Relaxed surfaces of S2TaNa (P63/mmc)

Miller indices refer to the conventional cell with roughly a = 3.5 Å, c = 14.1 Å. A slab's termination, or an adsorbate's site, needn't be the most stable one. Unless it was free, the lattice is the bulk crystal's, which may come from another functional.

A (0001) slab (4 Na, 8 S and 4 Ta atoms), relaxed in r2SCAN with the first 6 atoms held:
16
Lattice="3.453 0 0 0 5.9808 0 0 0 28.9298" pbc="T T F"
S 0 1.994 12.478
S 1.727 4.984 12.478
Na 1.727 0.997 14.465
Na 0 3.987 14.465
S 0 1.994 16.452
S 1.727 4.984 16.452
Na 1.727 4.52 7.735
S 1.727 0.806 9.191
S 0 3.89 9.623
Ta 0 0.171 10.902
Ta 1.727 2.575 10.869
Ta 1.727 3.161 18.028
Ta 0 5.565 18.061
S 1.727 0.9 19.307
S 0 3.797 19.739
Na 0 1.53 21.195

A (0001) slab (2 Na, 4 S and 2 Ta atoms), relaxed in r2SCAN with the first 3 atoms held:
8
Lattice="3.453 0 0 -1.7265 2.9904 0 0 0 26.9424" pbc="T T F"
Na 0 1.994 12.478
S 1.727 0.997 14.465
Ta 0 0 15.985
S 0 1.994 7.496
Ta 0 0 8.955
S 1.727 0.997 10.492
S 0 1.994 17.502
Na 1.727 0.997 19.469
